Relaxed structures from a DFT study of the intrinsic stacking fault on (111) in a random zinc-blende Ga0.667In0.333As alloy

They can include metastable forms and reference structures, such as a clean host or a free molecule. Learned potentials proposed many of the starting structures, and made any amorphous part.

The alloy (As72Ga48In24), relaxed in r2SCAN:
144
Lattice="12.3309 -7.1192 0 0 14.2385 0 -2.0552 1.1865 20.162" pbc="T T T"
Ga 2.111 -1.177 0.44
Ga 10.357 -1.192 0.428
In 8.217 2.316 0.396
Ga 4.008 2.384 0.434
Ga 0.062 2.456 0.385
Ga 2.066 5.935 0.423
Ga 6.015 5.945 0.434
In 10.317 5.931 0.38
Ga 0.081 9.424 0.439
In 8.233 -4.727 0.463
In 6.112 -1.177 0.462
Ga 4.058 9.436 0.478
As 10.296 -1.132 2.934
As 3.94 2.282 2.913
As -0.014 2.544 2.878
As 2.069 5.918 2.927
As 6.004 5.995 2.891
As 0.132 9.387 2.919
As 2.203 12.948 2.919
As 8.179 2.221 3.007
As 10.272 5.952 2.976
As 4.16 9.457 2.966
As 8.252 -4.566 3.077
As 6.145 -1.189 3.096
In 0.103 0.059 3.733
Ga 2.12 10.6 3.733
Ga 6.151 -3.549 3.835
Ga 10.317 -3.439 3.791
Ga 8.218 -0.075 3.816
Ga 4.105 -0.007 3.825
In 6.069 3.541 3.818
In 10.307 3.496 3.809
Ga 2.03 3.585 3.782
Ga 0.051 7.068 3.767
Ga 4.041 7.135 3.798
In 8.141 7.17 3.847
As 2.055 10.525 6.196
As 10.325 -3.404 6.259
As 8.116 -0.051 6.267
As 0.135 0.079 6.329
As 4.104 0.119 6.293
As 2.077 3.576 6.284
As 0.107 7.058 6.252
As 4.1 7.095 6.275
As 6.251 10.588 6.295
As 6.122 3.586 6.449
As 10.137 3.653 6.403
As 8.097 7.062 6.462
Ga 8.225 -2.373 7.059
Ga 6.157 1.213 7.113
In 10.278 1.16 7.145
Ga 0.069 4.749 7.119
Ga 2.088 8.242 7.119
In 4.11 11.857 7.139
In 10.279 -5.88 7.159
Ga 2.095 1.249 7.152
Ga 4.075 4.777 7.151
Ga 6.089 8.272 7.154
In 0.036 11.859 7.21
Ga 8.131 4.753 7.282
As 8.242 -2.376 9.505
As 2.015 1.087 9.617
As 6.276 1.251 9.566
As 0.133 4.664 9.601
As 4.083 4.873 9.62
As 2.025 8.288 9.625
As 6.009 8.269 9.614
As 10.32 1.32 9.746
As 10.394 -5.999 9.765
As 8.211 4.794 9.759
As 0.021 11.836 9.832
As 3.978 11.796 9.761
In 6.151 -1.182 10.53
In 10.341 -1.179 10.502
Ga 0.078 2.332 10.477
In 4.104 2.402 10.482
Ga 8.244 2.414 10.478
Ga 10.313 5.907 10.537
Ga 2.049 5.955 10.483
Ga 6.118 5.964 10.477
In 8.186 9.447 10.468
Ga 0.059 9.48 10.528
Ga 4.033 9.452 10.52
Ga 2.022 13.037 10.588
As 0.091 2.33 12.943
As 8.192 2.263 12.926
As 6.022 6.003 12.947
As 2.016 5.909 12.981
As 10.384 5.99 12.983
As 0.155 9.4 12.981
As 4.113 9.507 13.002
As 8.1 -4.633 13.066
As 10.294 -1.068 13.118
As 3.986 2.317 13.099
As 2.082 13.035 13.072
As 6.144 -1.143 13.162
Ga 0.068 0.022 13.832
In 10.324 3.5 13.816
Ga 2.01 3.564 13.836
Ga 4.008 7.156 13.788
Ga 2.09 10.654 13.8
Ga 6.11 -3.501 13.879
In 10.314 -3.549 13.907
Ga 4.075 0.008 13.917
Ga 8.219 0 13.901
In 6.136 3.556 13.887
Ga 0.043 7.113 13.887
In 8.204 7.134 13.895
As 3.99 7.168 16.249
As 6.294 -3.479 16.328
As 0.013 0.102 16.313
As 1.906 3.549 16.305
As 2.048 10.56 16.254
As 8.251 0.006 16.375
As 4.093 0.162 16.375
As 10.218 3.438 16.432
As -0.022 7.098 16.378
As 10.287 -3.558 16.52
As 6.269 3.527 16.503
As 8.373 7.024 16.515
In 4.097 -2.344 17.185
Ga 8.279 -2.32 17.209
Ga 6.219 1.161 17.203
Ga 2.011 1.256 17.174
In 4.046 4.739 17.224
Ga -0.024 4.768 17.242
Ga 1.997 8.283 17.187
In 6.165 8.293 17.193
In 0.002 11.867 17.228
Ga 10.353 -5.908 17.281
Ga 10.28 1.129 17.251
Ga 8.298 4.672 17.281
As 8.328 -2.319 19.695
As 6.272 1.043 19.664
As 1.963 1.28 19.668
As 8.374 4.641 19.729
As 0.013 4.808 19.73
As -2.007 8.279 19.749
As 1.987 8.321 19.702
As -1.911 1.277 19.759
As 6.011 8.216 19.8
As 3.959 11.788 19.789
As 3.962 4.785 19.851
As 0.02 11.872 19.864

The alloy (As72Ga48In24), relaxed in r2SCAN:
144
Lattice="12.3309 -7.1192 0 0 14.2385 0 0 -2.3731 20.1635" pbc="T T T"
In 10.267 -1.231 0.375
Ga 2.135 -1.09 0.443
Ga 6.07 -1.139 0.425
Ga 0.082 2.383 0.404
Ga 8.107 2.364 0.4
Ga 2.146 5.886 0.398
In 10.289 5.941 0.447
In 0.034 9.479 0.367
In 8.194 -4.746 0.496
Ga 4.099 2.364 0.455
Ga 6.09 5.911 0.488
Ga 4.15 9.469 0.454
As 6.004 -1.253 2.911
As 2.051 -1.012 2.919
As 4.112 2.35 2.949
As 0.02 2.43 2.919
As 8.08 2.422 2.865
As 2.195 5.839 2.89
As 4.253 9.366 2.929
As 10.233 -1.335 2.988
As 12.316 2.383 2.964
As 6.204 5.917 2.973
As 8.215 -4.753 3.12
As 10.307 6.103 3.067
In 2.151 10.723 3.726
Ga 6.162 -3.562 3.803
Ga 10.284 -3.627 3.816
Ga 4.094 0.027 3.812
In 8.137 -0.015 3.828
Ga 0.036 0.125 3.791
Ga 2.099 3.52 3.759
Ga 6.105 3.573 3.766
In 0.034 7.049 3.799
Ga 4.166 7.036 3.761
Ga 8.211 7.125 3.841
In 10.197 3.604 3.852
As 2.159 3.503 6.248
As 4.107 6.961 6.215
As 10.178 -3.603 6.267
As 6.16 -3.437 6.278
As 4.134 0.016 6.304
As 0.045 0.158 6.259
As 6.16 3.535 6.255
As 8.309 7.026 6.299
As 2.188 10.752 6.324
As 12.194 0.089 6.395
As 8.182 0.027 6.455
As 10.154 3.501 6.465
Ga 10.28 -5.927 7.061
Ga 4.149 -2.317 7.148
Ga 8.214 -2.347 7.111
Ga 2.118 1.195 7.119
Ga 6.134 1.223 7.149
Ga 4.146 4.675 7.119
In 6.167 8.302 7.133
In 0.007 4.722 7.155
Ga 8.143 4.71 7.151
In 2.086 8.298 7.217
In 0.005 11.919 7.158
Ga 10.193 1.191 7.284
As 10.295 -5.928 9.507
As 4.065 -2.476 9.61
As 8.332 -2.304 9.566
As 2.179 1.113 9.604
As 6.138 1.321 9.614
As 4.074 4.728 9.627
As 8.06 4.713 9.609
As 10.267 1.235 9.762
As 0.046 4.884 9.755
As 6.031 8.242 9.756
As 2.072 8.277 9.838
As 0.115 11.801 9.765
In 8.203 -4.737 10.53
Ga 2.133 -1.224 10.469
In 6.152 -1.156 10.466
Ga 10.302 -1.147 10.487
In 0.058 2.388 10.522
Ga 4.103 2.395 10.481
Ga 8.174 2.408 10.47
Ga 2.112 5.924 10.546
Ga 6.084 5.894 10.512
In 10.238 5.892 10.462
Ga 0.037 9.469 10.543
Ga 4.075 9.475 10.589
As 10.259 -1.306 12.938
As 2.153 -1.231 12.933
As 8.079 2.44 12.935
As 4.076 2.34 12.977
As 2.206 5.841 13.004
As 6.163 5.94 12.992
As 0.114 9.546 12.988
As 6.035 -1.252 13.08
As 0.011 2.498 13.142
As 10.155 6.046 13.059
As 4.137 9.467 13.073
As 8.198 -4.71 13.161
Ga 4.069 -0.002 13.839
In 8.186 -0.013 13.847
Ga 6.067 3.589 13.78
Ga 4.15 7.088 13.816
Ga 2.129 10.705 13.83
Ga 6.129 -3.556 13.904
Ga 10.255 -3.562 13.94
In 0.046 0.006 13.891
Ga 2.11 3.544 13.891
In 10.26 3.574 13.879
In 0.044 7.068 13.858
Ga 8.155 7.169 13.866
As 6.053 3.602 16.24
As 3.971 -0.017 16.314
As 4.117 6.997 16.274
As 8.331 7.188 16.311
As 2.076 10.796 16.309
As 10.27 -3.558 16.425
As 6.14 -3.399 16.358
As 2.057 3.523 16.376
As 12.259 -0.101 16.482
As 0.023 -0.006 16.5
As 8.305 -0.036 16.454
As 10.423 3.466 16.497
Ga 10.328 -5.926 17.181
Ga 8.216 -2.365 17.241
Ga 4.08 -2.307 17.194
In 6.112 1.179 17.224
Ga 0.02 4.67 17.211
Ga 4.077 4.712 17.202
In 8.222 4.727 17.191
In 2.078 8.33 17.227
In 6.163 8.35 17.204
Ga 10.287 1.127 17.276
Ga 2.041 1.189 17.253
Ga 0.069 11.885 17.26
As 10.372 -6.061 19.648
As 0.133 -2.332 19.733
As 4.11 -2.305 19.704
As 8.084 -2.346 19.726
As 10.143 1.099 19.721
As 2.113 1.18 19.748
As 0.148 4.637 19.673
As 4.124 4.756 19.721
As 8.064 4.669 19.797
As 6.073 8.395 19.821
As 6.087 1.207 19.853
As 2.201 8.418 19.858

The alloy (As72Ga48In24), relaxed in r2SCAN:
144
Lattice="12.3309 -7.1192 0 0 14.2385 0 2.0552 1.1865 20.1653" pbc="T T T"
In 12.332 -4.726 0.389
In 2.108 -1.159 0.38
Ga 6.197 -1.171 0.418
In 10.239 -1.21 0.449
In 12.329 2.316 0.392
Ga 4.162 2.443 0.429
Ga 8.143 2.384 0.435
Ga 2.152 5.939 0.418
Ga 10.17 5.932 0.409
Ga 6.145 5.946 0.49
Ga 4.195 9.417 0.458
Ga 8.186 9.473 0.48
As 6.305 -1.284 2.904
As 8.071 2.288 2.916
As 4.09 2.531 2.908
As 2.084 5.987 2.929
As 10.144 5.985 2.873
As 4.252 9.38 2.934
As 12.354 -4.567 3.023
As 12.29 2.216 3.003
As 6.169 5.922 2.974
As 8.286 9.48 2.966
As 2.052 13.082 2.974
As 10.262 -1.199 3.085
Ga 6.236 10.609 3.733
Ga 10.275 -3.547 3.838
Ga 12.334 -0.08 3.808
In 4.213 0.049 3.755
Ga 8.22 -0.009 3.808
In 10.196 3.544 3.83
Ga 6.144 3.576 3.788
Ga 2.083 3.675 3.78
Ga 4.154 7.069 3.799
Ga 8.172 7.14 3.775
In 12.257 7.183 3.846
In 2.088 10.618 3.793
As 6.17 10.526 6.196
As 10.371 -3.649 6.295
As 12.229 -0.051 6.261
As 4.248 0.071 6.345
As 8.219 0.117 6.283
As 6.188 3.57 6.289
As 2.099 3.712 6.252
As 4.212 7.056 6.274
As 8.219 7.097 6.26
As 1.92 10.772 6.392
As 10.239 3.589 6.456
As 12.214 7.067 6.46
In 8.225 -2.381 7.135
Ga 12.339 -2.37 7.062
Ga 10.27 1.212 7.107
Ga 4.175 4.742 7.123
Ga 8.185 4.778 7.141
Ga 6.202 8.24 7.115
Ga 10.203 8.273 7.149
In 2.062 1.24 7.165
Ga 6.21 1.243 7.156
In 2.053 8.284 7.153
In 4.147 11.849 7.216
Ga 12.251 4.756 7.281
As 12.35 -2.372 9.506
As 6.12 1.084 9.621
As 10.385 1.252 9.561
As 4.234 4.663 9.609
As 8.187 4.871 9.607
As 6.126 8.287 9.623
As 10.118 8.272 9.606
As 8.082 -2.442 9.757
As 2.171 1.119 9.772
As 12.323 4.795 9.76
As 2.099 8.439 9.754
As 4.128 11.834 9.838
In 12.295 -4.788 10.466
In 10.257 -1.18 10.522
Ga 4.185 2.332 10.488
In 8.21 2.4 10.475
Ga 12.355 2.413 10.479
In 2.113 5.942 10.52
Ga 6.158 5.953 10.479
Ga 10.222 5.963 10.454
Ga 8.137 9.448 10.504
Ga 4.165 9.484 10.546
Ga 2.095 13.026 10.549
Ga 6.129 -1.204 10.594
As 12.312 2.256 12.927
As 10.124 5.998 12.916
As 4.203 2.334 12.956
As 6.135 5.907 12.977
As 4.259 9.413 13.005
As 8.219 9.498 12.979
As 2.174 13.113 12.997
As 12.218 -4.626 13.062
As 6.191 -1.206 13.081
As 8.097 2.307 13.091
As 2.07 6.058 13.14
As 10.255 -1.15 13.152
Ga 10.207 -3.514 13.847
Ga 6.131 3.563 13.838
In 10.248 3.553 13.849
In 12.298 7.13 13.85
Ga 8.127 7.155 13.785
Ga 6.216 10.65 13.81
Ga 4.186 0.033 13.862
Ga 8.191 -0.003 13.912
Ga 12.312 -0.002 13.924
In 2.096 3.575 13.932
Ga 4.166 7.115 13.88
In 2.087 10.631 13.855
As 10.369 -3.501 16.286
As 6.031 3.55 16.309
As 8.118 7.169 16.25
As 6.19 10.554 16.266
As 12.32 0.002 16.405
As 4.126 0.12 16.351
As 8.206 0.143 16.369
As 4.108 7.1 16.361
As 10.365 3.529 16.456
As 12.434 7.013 16.46
As 1.95 10.573 16.481
As 2.056 3.564 16.551
Ga 12.326 -2.351 17.184
In 8.23 -2.345 17.241
Ga 2.058 1.182 17.241
Ga 10.285 1.201 17.226
Ga 6.164 1.264 17.201
In 8.177 4.743 17.222
Ga 4.105 4.773 17.233
Ga 2.061 8.223 17.204
Ga 6.134 8.272 17.198
In 10.277 8.302 17.231
In 4.123 11.852 17.182
Ga 12.33 4.702 17.31
As 12.175 -2.449 19.653
As 6.296 1.305 19.702
As 10.191 1.264 19.705
As 4.243 4.807 19.709
As 2.169 8.16 19.665
As 14.263 8.21 19.695
As 6.22 8.296 19.72
As 12.202 4.774 19.775
As 4.275 11.776 19.795
As 8.228 -2.368 19.873
As 8.221 4.814 19.851
As 10.197 8.32 19.861

The alloy (As72Ga48In24), relaxed in r2SCAN:
144
Lattice="12.3309 -7.1192 0 0 14.2385 0 0 -2.3731 20.1641" pbc="T T T"
In 10.261 1.178 0.307
In 10.298 -5.922 0.412
In 8.197 -2.385 0.421
Ga 4.151 -2.348 0.433
Ga 2.128 1.208 0.405
Ga 6.075 1.214 0.404
Ga 0.079 4.699 0.4
Ga 4.089 4.749 0.427
Ga 2.15 8.228 0.366
In 0.022 11.885 0.443
Ga 8.109 4.759 0.453
Ga 6.085 8.259 0.493
As 2.195 8.221 2.837
As 4.296 -2.251 2.898
As 2.079 1.172 2.913
As 10.264 1.187 2.904
As 6.053 1.266 2.897
As 0.005 4.552 2.901
As 4.063 4.737 2.911
As 8.058 4.813 2.923
As 10.268 -5.975 3.045
As 8.258 -2.504 3.034
As 6.149 8.303 2.992
As 0.002 12.013 3.053
In 2.169 10.698 3.721
Ga 6.19 -3.57 3.8
Ga 10.285 -3.644 3.803
Ga 4.113 0.044 3.793
Ga 0.036 0.094 3.819
Ga 2.087 3.498 3.753
Ga 6.079 3.588 3.754
In 0.034 7.047 3.755
Ga 4.146 7.05 3.753
Ga 8.192 7.12 3.79
In 8.158 -0.007 3.851
In 10.197 3.608 3.853
As 4.108 6.949 6.219
As 10.169 -3.595 6.265
As 6.169 -3.455 6.286
As 4.134 0.008 6.3
As 0.047 0.157 6.291
As 2.163 3.49 6.252
As 6.152 3.535 6.256
As 8.322 7.028 6.267
As 2.195 10.723 6.329
As 12.191 0.096 6.364
As 8.18 0.03 6.48
As 10.155 3.509 6.472
Ga 10.278 -5.918 7.064
Ga 4.153 -2.332 7.143
Ga 8.21 -2.348 7.126
Ga 2.126 1.188 7.136
In 0.008 4.728 7.137
Ga 4.142 4.668 7.131
Ga 8.139 4.717 7.142
In 6.175 8.284 7.134
Ga 6.127 1.222 7.155
In 2.084 8.275 7.226
In 0.017 11.909 7.164
Ga 10.197 1.196 7.282
As 10.289 -5.926 9.508
As 4.067 -2.479 9.609
As 8.329 -2.307 9.579
As 2.183 1.109 9.617
As 6.134 1.318 9.62
As 4.073 4.724 9.64
As 8.06 4.715 9.601
As 0.044 4.885 9.739
As 10.272 1.236 9.759
As 6.035 8.234 9.758
As 2.068 8.268 9.844
As 0.12 11.794 9.773
In 8.201 -4.739 10.542
Ga 2.136 -1.228 10.48
In 6.15 -1.157 10.478
Ga 10.303 -1.143 10.481
In 0.057 2.391 10.512
Ga 4.103 2.394 10.497
Ga 8.174 2.41 10.458
Ga 6.087 5.891 10.519
In 10.239 5.892 10.453
Ga 2.105 5.918 10.552
Ga 0.038 9.464 10.553
Ga 4.076 9.471 10.58
As 10.26 -1.29 12.931
As 2.153 -1.227 12.944
As 8.081 2.453 12.922
As 4.077 2.345 12.993
As 2.196 5.846 13.01
As 6.17 5.947 12.999
As 10.159 6.066 13.049
As 0.111 9.55 12.999
As 6.036 -1.247 13.095
As 0.012 2.513 13.132
As 4.136 9.467 13.063
As 8.199 -4.7 13.172
In 8.19 0.003 13.846
Ga 6.074 3.596 13.783
Ga 4.148 7.088 13.806
Ga 2.132 10.702 13.832
Ga 6.122 -3.56 13.908
Ga 10.261 -3.543 13.93
In 0.046 0.024 13.893
Ga 4.069 -0.001 13.853
Ga 2.106 3.551 13.9
In 10.255 3.595 13.866
In 0.037 7.073 13.878
Ga 8.164 7.177 13.878
As 6.067 3.601 16.243
As 3.971 -0.024 16.33
As 4.107 6.988 16.26
As 8.345 7.195 16.328
As 2.077 10.78 16.311
As 10.276 -3.529 16.411
As 6.13 -3.423 16.363
As 2.05 3.529 16.388
As 12.238 -0.096 16.51
As 0.018 0.016 16.503
As 8.315 -0.021 16.453
As 10.412 3.498 16.48
Ga 10.332 -5.875 17.179
Ga 8.207 -2.361 17.199
Ga 4.077 -2.322 17.2
In 6.119 1.175 17.215
Ga 0.017 4.676 17.245
Ga 4.084 4.704 17.187
In 8.218 4.74 17.222
In 2.067 8.31 17.225
In 6.155 8.318 17.201
Ga 0.071 11.898 17.221
Ga 2.041 1.195 17.255
Ga 10.283 1.178 17.28
As 10.379 -5.843 19.637
As 4.103 -2.382 19.697
As 0.155 -2.303 19.664
As 8.051 -2.321 19.651
As 2.111 1.177 19.738
As 10.146 1.302 19.714
As 0.13 4.665 19.713
As 4.142 4.687 19.691
As 6.101 1.194 19.837
As 8.084 4.717 19.836
As 2.18 8.229 19.846
As 6.06 8.197 19.81

The alloy (As72Ga48In24), relaxed in r2SCAN:
144
Lattice="12.3309 -7.1192 0 0 14.2385 0 2.0552 1.1865 20.1656" pbc="T T T"
Ga 2.125 1.245 0.374
Ga 6.142 1.216 0.387
In 10.269 1.158 0.387
Ga 0.072 4.733 0.397
In 12.357 4.742 0.356
Ga 4.102 4.755 0.441
Ga 2.125 8.203 0.418
In 10.271 8.329 0.388
Ga 4.145 11.847 0.419
In 8.205 -2.367 0.477
Ga 8.118 4.759 0.462
Ga 6.08 8.248 0.454
As 12.313 -2.423 2.901
As 2.064 1.333 2.856
As 6.351 1.28 2.865
As 4.121 4.74 2.933
As 8.11 4.832 2.939
As 12.308 4.764 2.942
As 2.062 8.108 2.916
As 6.106 8.282 2.935
As 4.248 11.816 2.877
As 10.3 1.046 3.01
As 10.108 8.39 3.011
As 8.226 -2.365 3.113
In 4.198 0.06 3.717
Ga 2.064 3.634 3.738
Ga 10.28 -3.542 3.821
Ga 12.332 -0.107 3.758
Ga 8.241 0.004 3.833
Ga 6.161 3.583 3.772
Ga 4.132 7.055 3.789
Ga 8.125 7.15 3.796
In 12.29 7.2 3.838
In 2.085 10.615 3.756
Ga 6.195 10.609 3.767
In 10.212 3.537 3.859
As 12.216 -0.052 6.233
As 2.086 3.702 6.231
As 6.157 10.504 6.233
As 10.394 -3.639 6.289
As 4.234 0.062 6.323
As 8.217 0.121 6.31
As 6.186 3.563 6.286
As 4.213 7.046 6.276
As 8.205 7.097 6.285
As 1.915 10.768 6.367
As 10.238 3.587 6.486
As 12.23 7.075 6.461
In 8.23 -2.39 7.13
Ga 12.348 -2.36 7.068
Ga 6.194 1.236 7.15
Ga 10.272 1.209 7.127
Ga 4.165 4.729 7.11
In 2.046 8.278 7.131
Ga 10.209 8.279 7.139
In 2.069 1.245 7.181
Ga 8.179 4.775 7.157
Ga 6.192 8.227 7.153
In 4.133 11.845 7.219
Ga 12.258 4.76 7.275
As 12.357 -2.364 9.51
As 6.116 1.081 9.615
As 10.391 1.249 9.578
As 4.233 4.658 9.601
As 8.188 4.872 9.622
As 10.121 8.274 9.599
As 6.127 8.281 9.653
As 2.097 8.445 9.735
As 8.091 -2.446 9.756
As 2.176 1.122 9.785
As 12.328 4.8 9.755
As 4.124 11.834 9.839
In 12.294 -4.784 10.461
In 10.26 -1.184 10.538
Ga 4.191 2.334 10.493
In 8.206 2.396 10.475
Ga 12.36 2.419 10.478
Ga 6.152 5.943 10.492
In 2.121 5.952 10.512
Ga 10.229 5.969 10.457
Ga 8.146 9.449 10.517
Ga 4.158 9.482 10.547
Ga 6.132 -1.209 10.583
Ga 2.094 13.027 10.555
As 12.311 2.267 12.924
As 10.132 6.008 12.922
As 4.204 2.329 12.958
As 6.126 5.896 12.991
As 4.249 9.407 13.006
As 8.227 9.502 12.996
As 2.168 13.109 13.001
As 12.213 -4.622 13.057
As 6.19 -1.215 13.067
As 8.085 2.305 13.092
As 2.068 6.067 13.129
As 10.253 -1.145 13.169
Ga 4.189 0.021 13.848
In 10.238 3.558 13.837
Ga 8.121 7.151 13.779
Ga 6.207 10.643 13.803
Ga 10.22 -3.504 13.88
Ga 8.177 -0.003 13.912
Ga 12.318 0.013 13.917
In 2.097 3.583 13.902
Ga 6.123 3.553 13.865
Ga 4.16 7.113 13.892
In 12.308 7.144 13.871
In 2.087 10.631 13.87
As 8.114 7.165 16.24
As 10.409 -3.483 16.328
As 4.139 0.104 16.332
As 6.027 3.536 16.344
As 6.18 10.55 16.257
As 12.34 0.033 16.396
As 8.192 0.143 16.368
As 10.363 3.537 16.443
As 4.103 7.101 16.378
As 2.075 3.585 16.513
As 12.472 7.048 16.487
As 1.959 10.589 16.498
In 8.227 -2.353 17.205
Ga 12.387 -2.304 17.186
Ga 2.124 1.225 17.227
Ga 6.143 1.239 17.231
Ga 10.28 1.196 17.187
In 8.176 4.742 17.217
Ga 2.071 8.249 17.236
Ga 6.13 8.269 17.19
In 10.275 8.294 17.203
In 4.129 11.855 17.211
Ga 12.327 4.721 17.282
Ga 4.099 4.773 17.253
As 12.429 -2.264 19.647
As 10.142 1.229 19.635
As 6.176 1.177 19.739
As 2.202 1.265 19.67
As 4.166 4.769 19.733
As 12.187 4.826 19.718
As 2.176 8.238 19.703
As 6.178 8.247 19.699
As 8.164 4.758 19.839
As 10.133 8.262 19.812
As 4.242 11.749 19.828
As 8.143 11.759 19.813

The alloy (As72Ga48In24), relaxed in r2SCAN:
144
Lattice="12.3309 -7.1192 0 0 14.2385 0 -2.0552 1.1865 20.1619" pbc="T T T"
In 10.287 -5.892 0.391
In 8.2 -2.372 0.442
In 10.27 1.146 0.421
Ga 2.161 1.239 0.371
Ga 6.103 1.171 0.397
Ga 0.081 4.739 0.4
Ga 8.126 4.746 0.386
Ga 4.07 4.774 0.43
Ga 2.115 8.235 0.404
Ga 6.045 8.273 0.447
In 0.051 11.847 0.409
Ga 4.115 -2.371 0.489
As 8.217 4.745 2.821
As 6.195 1.042 2.882
As 2.246 1.296 2.853
As 0.022 4.721 2.91
As 3.995 4.846 2.912
As 2.019 8.274 2.9
As 5.979 8.369 2.918
As 10.285 -5.785 3.015
As 4.112 -2.357 2.988
As 0.133 11.795 3.011
As 8.213 -2.424 3.064
As 10.28 0.98 3.053
Ga 10.314 -3.477 3.819
Ga 8.187 -0.089 3.805
Ga 4.149 0.006 3.771
In 0.12 0.06 3.759
In 6.113 3.532 3.782
In 10.276 3.498 3.808
Ga 2.062 3.591 3.772
Ga 0.055 7.036 3.787
Ga 4.021 7.15 3.788
In 8.139 7.162 3.809
Ga 2.12 10.596 3.757
Ga 6.136 10.675 3.791
As 2.069 10.496 6.225
As 10.321 -3.4 6.29
As 8.082 -0.036 6.266
As 4.117 0.113 6.264
As 2.081 3.564 6.286
As 0.12 7.045 6.279
As 4.101 7.093 6.276
As 6.264 10.582 6.267
As 0.138 0.069 6.357
As 6.131 3.582 6.431
As 10.119 3.663 6.404
As 8.101 7.063 6.44
Ga 8.216 -2.361 7.061
Ga 2.108 1.237 7.147
Ga 6.142 1.221 7.129
In 10.269 1.158 7.124
Ga 0.076 4.738 7.14
Ga 4.081 4.77 7.137
Ga 6.094 8.273 7.141
In 4.125 11.853 7.13
In 10.277 -5.883 7.171
Ga 2.096 8.224 7.156
In 0.038 11.84 7.209
Ga 8.123 4.762 7.286
As 8.234 -2.367 9.506
As 2.019 1.083 9.613
As 6.268 1.26 9.578
As 0.132 4.662 9.619
As 4.085 4.874 9.609
As 6.012 8.274 9.601
As 10.318 1.322 9.731
As 2.023 8.282 9.654
As 10.389 -6 9.779
As 8.206 4.802 9.76
As 0.015 11.831 9.833
As 3.982 11.797 9.755
In 6.147 -1.176 10.536
In 10.335 -1.171 10.507
Ga 0.082 2.327 10.48
In 4.095 2.408 10.488
Ga 8.248 2.418 10.472
Ga 2.055 5.946 10.496
Ga 10.312 5.906 10.546
Ga 6.115 5.972 10.467
Ga 0.049 9.48 10.542
Ga 4.04 9.452 10.518
In 8.182 9.456 10.468
Ga 2.022 13.031 10.579
As 0.099 2.327 12.946
As 8.204 2.268 12.921
As 6.026 6.011 12.932
As 2.026 5.898 12.994
As 10.388 5.988 12.994
As 0.146 9.404 12.999
As 4.123 9.501 12.998
As 8.103 -4.622 13.065
As 10.29 -1.057 13.126
As 3.983 2.311 13.101
As 2.084 13.025 13.062
As 6.148 -1.143 13.166
Ga 0.077 0.021 13.834
In 6.137 3.562 13.849
Ga 4.017 7.152 13.794
Ga 2.101 10.645 13.794
Ga 6.109 -3.5 13.886
In 10.323 -3.543 13.9
Ga 4.072 -0.002 13.906
Ga 8.211 0.016 13.915
In 10.315 3.509 13.859
Ga 2.014 3.554 13.861
Ga 0.05 7.11 13.886
In 8.204 7.145 13.883
As 2.066 10.55 16.245
As 6.283 -3.47 16.337
As 0.017 0.105 16.314
As 1.907 3.532 16.338
As 4.001 7.161 16.257
As 8.225 0.038 16.393
As 4.083 0.148 16.36
As -0.015 7.097 16.371
As 10.287 -3.545 16.511
As 6.252 3.548 16.456
As 10.187 3.467 16.486
As 8.353 7.051 16.503
Ga 10.344 -5.902 17.247
In 4.094 -2.34 17.213
Ga 8.276 -2.301 17.177
Ga 10.289 1.13 17.233
Ga 2.025 1.227 17.204
Ga 6.168 1.207 17.191
In 4.05 4.732 17.235
Ga -0.022 4.767 17.244
Ga 2.01 8.271 17.179
In 6.158 8.31 17.219
In 0.023 11.863 17.193
Ga 8.235 4.716 17.285
As 8.328 -2.255 19.634
As 6.029 1.24 19.641
As 2.056 1.154 19.704
As -1.894 1.255 19.697
As 0.048 4.761 19.72
As 8.108 4.815 19.719
As -1.935 8.243 19.702
As 2.049 8.259 19.682
As 6.016 8.286 19.832
As 0.142 11.764 19.806
As 3.998 11.785 19.824
As 4.028 4.737 19.863
